Relaxed point defects in GaAlIn2O6 (Cm)

Each is one defect in a periodic cell, named by the atoms that it adds and removes. Nearby atoms may have rearranged, and its site needn't be the most stable one. Unless it was free, the lattice is the bulk crystal's, which may come from another functional.

Ga in place of one O atom (Al9Ga10In18O53, charge +2, atomic moments summing to 0.8 μB), loosely relaxed in r2SCAN:
90
Lattice="0 9.5815 0 7.6984 4.7907 -5.7827 -11.6767 0 -5.947" pbc="T T T"
Al -5.434 4.789 -10.514
Al -5.352 7.964 -10.531
Al -5.353 11.194 -10.531
O -4.533 6.353 -10.284
O -4.532 12.807 -10.286
O -4.56 9.58 -10.224
In -2.37 9.578 -9.921
In -2.438 6.385 -9.79
In -2.442 12.769 -9.785
O -6.649 7.926 -9.275
O -6.649 11.234 -9.275
O -6.703 4.788 -9.246
O -0.23 6.374 -9.17
O -0.243 9.581 -9.207
O -0.235 12.789 -9.178
O -2.478 7.992 -8.374
O -2.478 11.162 -8.371
O -2.532 4.784 -8.332
In -6.672 9.579 -7.962
In -6.887 3.187 -7.705
In -6.886 6.39 -7.706
In -0.39 4.79 -7.586
In -0.366 7.99 -7.624
In -0.366 11.17 -7.626
O -4.782 3.152 -7.364
O -4.782 6.419 -7.364
O 1.728 4.788 -7.328
O 1.75 7.98 -7.348
O -4.706 9.576 -7.311
O 1.749 11.179 -7.35
Ga -3.924 4.785 -7.066
Ga -3.795 7.973 -7.067
Ga 2.649 9.58 -7.08
Ga -3.795 11.179 -7.064
Ga 2.633 6.375 -7.047
Ga 2.633 12.783 -7.048
O -7.163 4.788 -6.361
O -7.295 1.396 -6.265
O -0.679 3.18 -6.287
O 5.775 4.788 -6.253
O -0.682 6.398 -6.285
O 5.83 7.986 -6.252
O -7.293 8.178 -6.267
O -0.698 9.58 -6.306
O 5.827 11.172 -6.252
Ga -8.621 9.578 -5.813
O -9.758 3.123 -5.401
O -3.316 4.787 -5.366
O -9.761 6.455 -5.4
O 3.254 9.58 -5.372
O 3.213 6.353 -5.324
O -3.258 7.974 -5.345
O -3.257 11.184 -5.344
O 3.211 12.804 -5.324
Al -6.655 4.788 -4.67
Al -6.59 1.596 -4.582
Al -0.185 3.186 -4.6
Al -0.185 6.393 -4.599
Al -6.59 7.98 -4.585
Al -0.195 9.58 -4.628
O -5.813 3.191 -4.479
O -5.813 6.386 -4.478
O 0.652 4.79 -4.367
O 0.662 7.994 -4.393
O -5.776 9.579 -4.4
O 0.661 11.167 -4.392
In -3.619 3.197 -4.05
In -3.619 6.378 -4.052
In 2.832 7.971 -4.109
In -3.597 9.578 -4.054
In 2.831 11.186 -4.108
In 2.802 4.788 -3.995
O -1.475 3.193 -3.359
O -1.476 6.385 -3.359
O -1.464 9.58 -3.358
O 2.817 9.58 -2.664
O -3.728 1.595 -2.558
O -3.701 4.788 -2.569
O -3.729 7.98 -2.559
O 2.745 3.153 -2.489
O 2.745 6.422 -2.49
In -1.662 1.597 -1.815
In -1.599 4.789 -1.826
In -1.664 7.979 -1.815
O 0.463 1.599 -1.539
O 0.526 4.786 -1.457
O 0.459 7.969 -1.544
Ga 1.319 9.574 -1.518
Ga 1.385 3.174 -1.206
Ga 1.386 6.398 -1.207

Ga in place of one O atom (Al9Ga10In18O53, charge +4, atomic moments summing to 0.7 μB), loosely relaxed in r2SCAN:
90
Lattice="0 9.5815 0 7.6984 4.7907 -5.7827 -11.6767 0 -5.947" pbc="T T T"
Al -5.441 4.787 -10.506
Al -5.346 7.971 -10.521
Al -5.345 11.183 -10.521
O -4.554 6.358 -10.269
O -4.553 12.798 -10.27
O -4.57 9.577 -10.135
In -2.345 9.578 -9.9
In -2.472 6.427 -9.791
In -2.47 12.731 -9.795
O -6.656 7.951 -9.262
O -6.656 11.206 -9.263
O -6.698 4.787 -9.23
O -0.304 6.331 -9.242
O -0.213 9.58 -9.233
O -0.304 12.83 -9.245
O -2.551 4.787 -8.407
O -2.435 7.993 -8.356
O -2.436 11.167 -8.358
In -6.355 9.579 -7.989
In -6.856 3.197 -7.716
In -6.856 6.377 -7.716
In -0.324 7.978 -7.692
In -0.324 11.183 -7.694
In -0.407 4.79 -7.587
O 1.717 4.79 -7.383
O -4.737 3.121 -7.338
O -4.737 6.457 -7.338
O 1.773 7.99 -7.336
O 1.773 11.169 -7.339
O -4.526 9.58 -7.166
Ga -3.923 4.789 -7.079
Ga 2.615 6.368 -7.031
Ga -3.659 7.945 -6.977
Ga 2.681 9.58 -7.026
Ga -3.659 11.216 -6.978
Ga 2.612 12.794 -7.032
O -7.341 1.374 -6.383
O -7.138 4.787 -6.38
O -7.336 8.201 -6.383
Ga -8.683 9.575 -6.448
O -0.707 9.581 -6.378
O -0.629 3.155 -6.291
O -0.631 6.425 -6.289
O 5.707 4.787 -6.223
O 5.776 8.043 -6.213
O 5.776 11.109 -6.212
O -9.739 3.126 -5.391
O -3.319 4.79 -5.37
O -9.738 6.446 -5.391
O 3.195 6.352 -5.31
O 3.216 9.579 -5.273
O 3.191 12.807 -5.311
O -3.142 8 -5.247
O -3.141 11.159 -5.248
Al -6.682 1.581 -4.661
Al -6.629 4.788 -4.694
Al -6.679 7.996 -4.661
Al -0.206 9.583 -4.743
Al -0.181 3.18 -4.583
Al -0.182 6.401 -4.581
O -5.839 3.148 -4.521
O -5.838 6.429 -4.52
O -5.847 9.581 -4.486
O 0.642 4.791 -4.351
O 0.69 8.046 -4.319
O 0.689 11.12 -4.324
In 2.878 7.951 -4.053
In 2.876 11.207 -4.053
In -3.631 3.199 -4.031
In 2.79 4.789 -3.978
In -3.632 6.379 -4.029
In -3.763 9.58 -4.031
O -1.463 3.17 -3.332
O -1.464 6.407 -3.331
O -1.116 9.577 -3.16
O -3.701 4.788 -2.552
O -3.729 1.569 -2.546
O 2.754 3.143 -2.48
O 2.753 6.431 -2.48
O -3.731 8.011 -2.545
O 2.626 9.577 -2.4
Ga 0.695 9.569 -2.284
In -1.566 4.786 -1.844
In -1.719 1.641 -1.715
In -1.724 7.931 -1.712
O 0.447 1.571 -1.371
O 0.544 4.782 -1.432
O 0.442 7.99 -1.371
Ga 1.389 3.152 -1.194
Ga 1.388 6.412 -1.194

Ga in place of one O atom (Al9Ga10In18O53, charge -2, atomic moments summing to 0.7 μB), loosely relaxed in r2SCAN:
90
Lattice="0 9.5815 0 7.6984 4.7907 -5.7827 -11.6767 0 -5.947" pbc="T T T"
Al -5.458 4.794 -10.558
Al -5.457 8.012 -10.542
Al -5.454 11.159 -10.543
O -4.698 6.408 -10.315
O -4.601 9.585 -10.31
O -4.69 12.763 -10.318
In -2.522 6.31 -9.868
In -2.405 9.579 -9.889
In -2.527 12.841 -9.849
O -6.723 4.79 -9.288
O -6.709 7.997 -9.272
O -6.705 11.172 -9.274
O -0.225 9.582 -9.21
O -0.046 6.448 -9.056
O -0.021 12.708 -9.032
O -2.479 7.972 -8.399
O -2.48 11.184 -8.392
O -2.38 4.784 -8.154
In -6.792 3.221 -7.758
In -6.79 6.357 -7.759
In -6.848 9.58 -7.73
In -0.322 4.788 -7.642
In -0.358 7.983 -7.649
In -0.356 11.175 -7.636
O -4.67 3.222 -7.435
O -4.67 6.352 -7.435
O -4.694 9.574 -7.44
O 1.789 4.793 -7.262
O 1.783 8.001 -7.295
O 1.786 11.162 -7.287
Ga -3.831 7.972 -7.112
Ga -3.838 11.179 -7.109
Ga -3.781 4.787 -7.017
Ga 2.656 6.397 -7.034
Ga 2.695 9.581 -7.042
Ga 2.656 12.769 -7.037
O -6.826 1.666 -6.406
O -7.096 4.786 -6.369
O -6.844 7.908 -6.405
O -0.645 3.187 -6.275
O 5.73 4.792 -6.295
O -0.637 6.394 -6.281
O 5.753 8.004 -6.284
O -0.68 9.577 -6.31
O 5.752 11.166 -6.284
Ga -8.707 9.558 -5.47
O -9.772 3.205 -5.408
O -9.779 6.377 -5.403
O -3.265 7.967 -5.381
O -3.269 11.192 -5.379
O -3.263 4.788 -5.291
O 3.202 6.376 -5.295
O 3.273 9.581 -5.336
O 3.204 12.794 -5.297
Al -6.632 4.789 -4.67
Al -6.598 1.568 -4.646
Al -0.179 3.188 -4.607
Al -0.177 6.393 -4.61
Al -6.6 8.009 -4.641
Al -0.172 9.581 -4.632
O -5.779 3.206 -4.425
O 0.649 4.791 -4.355
O -5.778 6.372 -4.43
O 0.657 7.99 -4.407
O -5.692 9.58 -4.395
O 0.658 11.173 -4.412
In -3.586 9.579 -4.081
In -3.646 3.183 -4.042
In 2.793 4.792 -3.981
In -3.645 6.395 -4.043
In 2.821 7.989 -4.039
In 2.823 11.179 -4.047
O -1.477 3.194 -3.381
O -1.476 6.391 -3.383
O -1.471 9.584 -3.397
O 2.72 9.59 -2.665
O -3.682 4.79 -2.554
O -3.7 1.597 -2.546
O 2.756 3.19 -2.486
O 2.753 6.395 -2.485
O -3.7 7.983 -2.548
In -1.621 1.608 -1.828
In -1.59 4.794 -1.846
In -1.617 7.978 -1.831
O 0.468 1.63 -1.612
O 0.469 7.97 -1.596
O 0.512 4.799 -1.509
Ga 1.394 3.185 -1.197
Ga 1.394 6.414 -1.193
Ga 1.419 9.597 -1.226

Al in place of one O atom (Al10Ga9In18O53, charge +1), loosely relaxed in r2SCAN:
90
Lattice="0 9.5815 0 7.6984 4.7907 -5.7827 -11.6767 0 -5.947" pbc="T T T"
Al -5.44 4.791 -10.51
Al -5.341 7.952 -10.529
Al -5.342 11.208 -10.53
O -4.546 6.347 -10.28
O -4.544 12.815 -10.285
O -4.577 9.581 -10.217
In -2.377 9.579 -9.931
In -2.403 6.289 -9.834
In -2.412 12.867 -9.826
O -6.635 7.904 -9.271
O -6.634 11.256 -9.27
O -6.713 4.788 -9.241
O -0.249 9.583 -9.21
O -0.166 6.389 -9.115
O -0.178 12.779 -9.131
O -2.488 7.961 -8.407
O -2.49 11.194 -8.404
O -2.523 4.78 -8.2
In -6.668 9.579 -8.01
In -6.908 3.187 -7.695
In -6.904 6.39 -7.698
In -0.402 4.792 -7.562
In -0.38 7.986 -7.624
In -0.382 11.177 -7.629
O 1.749 7.982 -7.353
O 1.746 11.177 -7.355
O -4.82 3.153 -7.335
O 1.728 4.788 -7.31
O -4.817 6.42 -7.333
O -4.715 9.577 -7.318
Ga -3.796 7.962 -7.095
Ga 2.647 9.58 -7.089
Ga -3.799 11.192 -7.094
Ga -3.946 4.785 -7.034
Ga 2.63 6.377 -7.049
Ga 2.63 12.78 -7.049
O -0.682 3.174 -6.272
O -7.177 4.789 -6.349
O -0.689 6.405 -6.268
O 5.84 7.981 -6.251
O -0.717 9.582 -6.312
O 5.833 11.175 -6.25
O -7.331 1.358 -6.212
O 5.751 4.788 -6.249
O -7.326 8.214 -6.215
Al -8.518 9.574 -5.863
O -9.787 3.121 -5.409
O -9.795 6.463 -5.406
O -3.272 7.969 -5.364
O 3.276 9.58 -5.397
O -3.273 11.189 -5.364
O -3.336 4.787 -5.336
O 3.207 6.356 -5.322
O 3.205 12.801 -5.321
Al -6.656 4.789 -4.662
Al -6.57 1.6 -4.552
Al -0.182 3.184 -4.595
Al -0.183 6.396 -4.593
Al -6.566 7.977 -4.556
Al -0.194 9.58 -4.634
O -5.805 3.199 -4.48
O -5.804 6.379 -4.478
O 0.653 4.79 -4.362
O 0.663 7.996 -4.425
O -5.755 9.58 -4.39
O 0.661 11.165 -4.423
In 2.825 7.979 -4.117
In -3.581 9.578 -4.072
In 2.823 11.177 -4.115
In -3.611 3.193 -4.044
In 2.803 4.788 -3.989
In -3.61 6.382 -4.046
O -1.477 3.194 -3.361
O -1.48 6.382 -3.362
O -1.479 9.58 -3.382
O 2.86 9.579 -2.733
O -3.725 1.593 -2.559
O -3.693 4.788 -2.564
O -3.727 7.983 -2.56
O 2.743 3.154 -2.484
O 2.744 6.42 -2.484
In -1.648 1.589 -1.816
In -1.598 4.788 -1.819
In -1.655 7.986 -1.815
O 0.456 1.59 -1.625
O 0.446 7.968 -1.637
O 0.523 4.785 -1.467
Ga 1.395 9.564 -1.413
Ga 1.359 3.151 -1.213
Ga 1.36 6.418 -1.213

Al in place of one O atom (Al10Ga9In18O53, charge +3), loosely relaxed in r2SCAN:
90
Lattice="0 9.5815 0 7.6984 4.7907 -5.7827 -11.6767 0 -5.947" pbc="T T T"
Al -5.41 11.206 -10.566
Al -5.416 4.81 -10.477
Al -5.425 7.999 -10.523
O -4.586 6.415 -10.257
O -4.6 9.594 -10.311
O -4.587 12.796 -10.279
In -2.424 6.384 -9.923
In -2.464 9.591 -9.922
In -2.432 12.791 -9.889
O -6.735 7.984 -9.281
O -6.682 11.162 -9.281
O -6.708 4.822 -9.229
O -0.199 6.31 -9.223
O -0.242 9.647 -9.247
O -0.249 12.78 -9.188
O -2.469 4.818 -8.365
O -2.413 7.98 -8.405
O -2.512 11.159 -8.374
In -0.269 7.986 -7.947
In -6.787 3.191 -7.673
In -6.819 6.394 -7.663
In -6.807 9.577 -7.674
In -0.479 11.189 -7.715
In -0.434 4.784 -7.623
O -4.688 3.181 -7.366
O -4.691 9.547 -7.386
O 1.677 4.738 -7.289
O -4.693 6.408 -7.319
O 1.745 8.035 -7.314
Ga -3.774 7.985 -7.15
Ga -3.824 4.784 -7.086
Ga 2.781 9.548 -7.149
O 1.588 11.005 -7.073
Ga 2.522 6.366 -7.016
Ga -3.831 11.154 -7.047
Ga 2.538 12.689 -6.968
O -7.069 4.793 -6.356
O -7.051 1.587 -6.35
O -0.694 3.157 -6.295
O -7.107 7.987 -6.336
O -0.661 9.415 -6.259
O 5.806 11.208 -6.34
O 5.626 4.833 -6.164
O -0.543 6.591 -6.24
O 5.645 8.016 -6.231
O -9.702 3.202 -5.391
O -3.25 4.781 -5.359
O -9.739 6.408 -5.387
O -3.001 8.004 -5.422
O -9.757 9.582 -5.412
O 2.695 9.552 -5.265
Al 0.825 9.761 -5.288
O -3.291 11.115 -5.307
O 3.223 12.753 -5.282
O 2.34 6.403 -5.147
Al -1.233 8.005 -5.104
Al -6.581 1.562 -4.671
Al -6.619 4.81 -4.681
Al 0.402 6.275 -4.7
Al -0.227 3.121 -4.586
Al -6.645 7.989 -4.641
O -5.82 3.2 -4.37
O -5.785 6.398 -4.388
O 0.529 8.172 -4.434
O -5.741 9.55 -4.415
O 0.737 11.23 -4.352
O 0.69 4.602 -4.275
In -3.63 3.171 -4.075
In -3.639 6.373 -4.103
In 2.871 4.718 -3.914
In -3.641 9.586 -3.873
In 2.897 11.244 -3.873
In 2.848 7.99 -3.812
O -1.322 6.637 -3.72
O -1.51 3.153 -3.333
O -3.602 4.824 -2.578
O -3.875 7.821 -2.534
O -3.796 1.664 -2.438
O 2.792 3.196 -2.39
O 2.736 6.368 -2.439
O 2.755 9.615 -2.44
In -1.669 8.095 -1.862
In -1.671 1.586 -1.756
In -1.544 4.783 -1.832
O 0.461 1.624 -1.467
O 0.513 4.801 -1.463
O 0.49 8.002 -1.542
Ga 1.397 3.197 -1.163
Ga 1.371 6.419 -1.155
Ga 1.35 9.603 -1.191

Al in place of one O atom (Al10Ga9In18O53, charge +5), loosely relaxed in r2SCAN:
90
Lattice="0 9.5815 0 7.6984 4.7907 -5.7827 -11.6767 0 -5.947" pbc="T T T"
Al -5.404 4.775 -10.527
Al -5.417 7.999 -10.47
Al -5.407 11.141 -10.49
O -4.609 6.393 -10.312
O -4.61 12.753 -10.309
O -4.567 9.562 -10.246
In -2.453 6.379 -9.899
In -2.419 9.586 -9.911
In -2.46 12.776 -9.867
O -6.703 4.82 -9.291
O -0.241 6.325 -9.215
O -6.72 7.989 -9.244
O -0.197 9.66 -9.25
O -6.696 11.138 -9.249
O -0.288 12.771 -9.185
O -2.478 4.815 -8.357
O -2.392 7.99 -8.371
O -2.484 11.142 -8.349
In -0.221 8 -7.967
In -6.766 3.197 -7.702
In -6.795 6.384 -7.69
In -0.433 11.197 -7.703
In -0.428 4.779 -7.646
In -6.836 9.581 -7.637
O 1.72 4.768 -7.377
O 1.827 8.014 -7.399
O -4.667 3.175 -7.345
O -4.671 6.429 -7.309
O -4.718 9.571 -7.289
Ga -3.775 8.016 -7.151
O 1.695 11.11 -7.21
Ga -3.816 4.793 -7.068
Ga 2.587 6.368 -7.05
Ga 2.771 9.583 -7.142
Ga -3.794 11.159 -7.031
Ga 2.604 12.752 -7.003
O -7.168 1.623 -6.385
O -7.043 4.794 -6.378
O -7.205 7.955 -6.375
O -0.675 3.174 -6.294
O 5.78 4.769 -6.312
O -0.613 9.4 -6.259
O -0.531 6.578 -6.223
O 5.557 8.046 -6.15
O 5.703 11.072 -6.237
O -9.697 3.183 -5.376
O -9.725 6.406 -5.377
O -3.012 8.104 -5.372
O -9.804 9.571 -5.398
O -3.242 4.799 -5.334
O 2.626 9.551 -5.271
O -3.245 11.09 -5.266
O 3.256 12.783 -5.306
O 2.357 6.418 -5.18
Al -1.241 7.939 -5.195
Al 0.789 9.726 -5.181
Al -6.7 1.61 -4.72
Al -6.589 4.819 -4.702
Al 0.479 6.298 -4.72
Al -6.758 7.953 -4.689
Al -0.226 3.14 -4.585
O -5.932 9.559 -4.498
O -5.814 3.181 -4.402
O -5.771 6.437 -4.416
O 0.477 8.15 -4.39
O 0.721 11.24 -4.349
O 0.666 4.635 -4.248
In -3.625 3.177 -4.066
In -3.644 6.399 -4.084
In -3.953 9.601 -3.999
In 2.862 4.722 -3.912
In 2.903 11.252 -3.895
In 2.899 7.99 -3.821
O -1.417 6.77 -3.662
O -1.501 3.125 -3.3
O -3.586 4.842 -2.568
O -3.711 8.013 -2.565
O -3.672 1.532 -2.463
O 2.732 6.359 -2.465
O 2.723 9.609 -2.463
O 2.792 3.201 -2.411
In -1.545 4.739 -1.802
In -1.633 7.865 -1.706
In -1.636 1.703 -1.63
O 0.462 1.619 -1.486
O 0.476 7.972 -1.54
O 0.504 4.787 -1.427
Ga 1.433 3.186 -1.154
Ga 1.354 9.587 -1.184
Ga 1.41 6.397 -1.148

Al in place of one O atom (Al10Ga9In18O53, charge +2, atomic moments summing to 0.7 μB), loosely relaxed in r2SCAN:
90
Lattice="0 9.5815 0 7.6984 4.7907 -5.7827 -11.6767 0 -5.947" pbc="T T T"
Al -5.348 7.913 -10.591
Al -5.345 11.247 -10.592
Al -5.385 4.792 -10.424
O -4.509 6.354 -10.262
O -4.503 12.809 -10.265
O -4.668 9.581 -10.175
In -2.391 9.58 -9.881
In -2.363 6.33 -9.827
In -2.37 12.828 -9.817
O -6.638 7.829 -9.341
O -6.633 11.334 -9.341
O -6.7 4.788 -9.248
O -0.225 6.362 -9.175
O -0.245 9.582 -9.21
O -0.236 12.803 -9.189
O -2.465 7.971 -8.386
O -2.466 11.185 -8.382
O -2.517 4.78 -8.262
In -6.362 9.581 -8.261
In -6.887 3.179 -7.684
In -6.883 6.399 -7.688
In -0.379 4.79 -7.591
In -0.352 7.988 -7.643
In -0.352 11.171 -7.646
O -4.79 3.145 -7.345
O 1.743 4.787 -7.304
O -4.787 6.426 -7.342
O 1.766 7.987 -7.341
O 1.765 11.169 -7.34
O -4.614 9.578 -7.234
Ga -3.923 4.785 -7.045
Ga 2.63 6.384 -7.004
Ga -3.729 7.933 -7.042
Ga 2.651 9.577 -6.983
Ga -3.73 11.223 -7.038
Ga 2.628 12.772 -7.004
Al -8.518 9.574 -6.595
O -7.185 4.791 -6.368
O -7.382 1.376 -6.313
O -0.677 3.173 -6.305
O 6.32 4.783 -6.279
O -0.684 6.403 -6.302
O 5.829 7.965 -6.3
O -7.375 8.198 -6.318
O -0.684 9.58 -6.315
O 5.826 11.19 -6.298
O -9.799 3.155 -5.387
O -9.81 6.434 -5.385
O -3.393 4.786 -5.32
O 3.223 6.387 -5.281
O -3.244 7.957 -5.307
O -3.244 11.202 -5.305
O 3.226 12.772 -5.282
O 3.183 9.579 -5.237
Al -6.675 4.79 -4.681
Al -6.656 1.569 -4.643
Al -0.192 3.193 -4.624
Al -0.194 6.383 -4.624
Al -6.655 8.01 -4.647
Al -0.191 9.579 -4.631
O -5.862 3.167 -4.517
O -5.862 6.413 -4.514
O 0.652 4.788 -4.38
O 0.648 7.983 -4.404
O -5.802 9.58 -4.446
O 0.649 11.175 -4.399
In -3.65 9.579 -4.061
In -3.695 3.197 -4.016
In 2.797 4.789 -3.995
In -3.695 6.379 -4.021
In 2.771 7.976 -3.964
In 2.773 11.183 -3.965
O -1.502 3.221 -3.408
O -1.506 6.35 -3.411
O -1.49 9.579 -3.39
O -3.723 1.574 -2.521
O 2.75 3.184 -2.464
O -3.726 4.788 -2.514
O 2.751 6.392 -2.462
O -3.728 8.001 -2.524
O 3.076 9.583 -2.431
In -1.63 1.634 -1.93
In -1.605 4.787 -1.855
In -1.64 7.938 -1.934
O 0.481 1.635 -1.617
O 0.469 7.927 -1.633
O 0.504 4.786 -1.464
Ga 1.375 3.184 -1.193
Ga 1.372 6.389 -1.194
Ga 0.672 9.566 -0.75

Al in place of one O atom (Al10Ga9In18O53, charge +4, atomic moments summing to 0.6 μB), loosely relaxed in r2SCAN:
90
Lattice="0 9.5815 0 7.6984 4.7907 -5.7827 -11.6767 0 -5.947" pbc="T T T"
Al -5.411 4.788 -10.496
Al -5.424 7.992 -10.498
Al -5.408 11.17 -10.527
O -4.598 6.398 -10.274
O -4.586 9.572 -10.282
O -4.598 12.771 -10.289
In -2.439 6.38 -9.909
In -2.443 9.586 -9.918
In -2.446 12.784 -9.879
O -6.71 4.819 -9.259
O -6.731 7.984 -9.265
O -0.221 9.654 -9.252
O -6.686 11.15 -9.263
O -0.221 6.317 -9.217
O -0.27 12.776 -9.187
O -2.475 4.816 -8.361
O -2.403 7.987 -8.388
O -2.502 11.151 -8.365
In -0.243 7.995 -7.961
In -6.777 3.195 -7.686
In -6.808 6.39 -7.679
In -6.822 9.578 -7.654
In -0.463 11.195 -7.716
In -0.436 4.783 -7.63
O -4.679 3.178 -7.353
O 1.787 8.021 -7.354
O 1.692 4.745 -7.328
O -4.682 6.421 -7.306
O -4.706 9.559 -7.338
Ga -3.822 4.789 -7.078
Ga -3.773 8.002 -7.149
Ga 2.788 9.557 -7.146
O 1.629 11.04 -7.111
Ga 2.549 6.36 -7.031
Ga -3.812 11.157 -7.041
Ga 2.564 12.712 -6.982
O -7.111 1.605 -6.367
O -7.049 4.797 -6.366
O -7.156 7.969 -6.354
O -0.687 3.165 -6.295
O -0.636 9.419 -6.269
O 5.759 11.137 -6.29
O 5.696 4.794 -6.23
O -0.541 6.595 -6.233
O 5.603 8.012 -6.196
O -9.694 3.19 -5.38
O -9.736 6.406 -5.381
O -3.001 8.065 -5.393
O -9.781 9.577 -5.404
O -3.241 4.787 -5.35
O 2.682 9.554 -5.268
Al 0.825 9.767 -5.263
O -3.265 11.102 -5.29
O 3.237 12.769 -5.293
O 2.346 6.409 -5.162
Al -1.225 7.992 -5.155
Al -6.644 1.587 -4.696
Al -6.601 4.818 -4.69
Al 0.433 6.299 -4.708
Al -6.703 7.97 -4.664
Al -0.226 3.134 -4.586
O -5.842 9.555 -4.458
O -5.816 3.191 -4.384
O -5.772 6.419 -4.393
O 0.516 8.178 -4.427
O 0.739 11.245 -4.353
O 0.669 4.628 -4.262
In -3.626 3.173 -4.074
In -3.629 6.384 -4.101
In 2.859 4.721 -3.911
In -3.822 9.591 -3.946
In 2.905 11.248 -3.88
In 2.867 7.992 -3.815
O -1.362 6.718 -3.695
O -1.507 3.139 -3.319
O -3.589 4.834 -2.576
O -3.797 7.916 -2.552
O -3.742 1.589 -2.454
O 2.793 3.2 -2.398
O 2.73 6.365 -2.45
O 2.74 9.613 -2.448
In -1.541 4.748 -1.808
In -1.65 7.976 -1.781
In -1.651 1.628 -1.711
O 0.462 1.622 -1.472
O 0.484 7.987 -1.541
O 0.511 4.79 -1.444
Ga 1.419 3.188 -1.153
Ga 1.35 9.595 -1.187
Ga 1.386 6.407 -1.149

In in place of one O atom (Al9Ga9In19O53, charge +1), loosely relaxed in r2SCAN:
90
Lattice="0 9.5815 0 7.6984 4.7907 -5.7827 -11.6767 0 -5.947" pbc="T T T"
Al -5.469 4.791 -10.519
Al -5.373 7.973 -10.534
Al -5.373 11.186 -10.533
O -4.588 6.357 -10.288
O -4.585 12.805 -10.292
O -4.565 9.58 -10.238
In -2.368 9.577 -9.947
In -2.508 6.356 -9.717
In -2.514 12.794 -9.709
O -6.652 7.931 -9.273
O -6.65 11.227 -9.27
O -6.72 4.786 -9.235
O -0.245 9.582 -9.221
O -0.186 12.771 -9.167
O -0.169 6.396 -9.147
O -2.488 8.004 -8.371
O -2.489 11.146 -8.368
O -2.514 4.776 -8.191
In -6.721 9.577 -7.931
In -6.887 3.181 -7.696
In -6.882 6.394 -7.699
In -0.38 4.791 -7.591
In -0.361 7.986 -7.634
In -0.363 11.173 -7.639
O -4.776 3.157 -7.367
O -4.772 6.409 -7.367
O 1.733 4.787 -7.319
O 1.759 7.982 -7.342
O -4.721 9.575 -7.328
O 1.756 11.175 -7.346
Ga -3.813 7.979 -7.069
Ga 2.664 9.579 -7.09
Ga -3.815 11.17 -7.066
Ga -3.934 4.782 -7.006
Ga 2.632 6.374 -7.044
Ga 2.63 12.782 -7.044
O -7.181 1.467 -6.272
O -0.665 3.176 -6.29
O -7.15 4.788 -6.349
O 5.744 4.788 -6.259
O -0.675 6.401 -6.284
O 5.818 7.99 -6.258
O -7.172 8.104 -6.277
O -0.713 9.58 -6.323
O 5.809 11.165 -6.255
In -8.757 9.579 -5.709
O -9.796 3.095 -5.394
O -9.805 6.487 -5.389
O 3.298 9.58 -5.403
O -3.299 4.786 -5.326
O 3.216 6.339 -5.322
O -3.269 7.971 -5.349
O -3.267 11.187 -5.348
O 3.213 12.818 -5.321
Al -6.639 4.788 -4.661
Al -6.545 1.614 -4.575
Al -0.18 3.181 -4.605
Al -0.182 6.398 -4.603
Al -6.544 7.963 -4.58
Al -0.197 9.579 -4.648
O -5.777 3.213 -4.455
O -5.777 6.364 -4.453
O 0.649 4.789 -4.363
O 0.667 7.998 -4.434
O -5.756 9.579 -4.39
O 0.665 11.162 -4.432
In 2.844 7.972 -4.134
In -3.587 9.578 -4.06
In 2.842 11.185 -4.132
In -3.603 3.194 -4.036
In 2.792 4.788 -3.97
In -3.604 6.38 -4.038
O -1.472 3.193 -3.368
O -1.476 6.382 -3.368
O -1.47 9.579 -3.379
O 2.813 9.58 -2.763
O -3.728 1.591 -2.556
O -3.68 4.788 -2.563
O -3.731 7.984 -2.557
O 2.742 3.151 -2.484
O 2.744 6.424 -2.483
In -1.666 1.597 -1.817
In -1.582 4.788 -1.829
In -1.675 7.978 -1.814
O 0.419 7.938 -1.655
O 0.432 1.615 -1.645
Ga 1.314 9.561 -1.572
O 0.535 4.784 -1.447
Ga 1.37 3.149 -1.208
Ga 1.372 6.419 -1.206
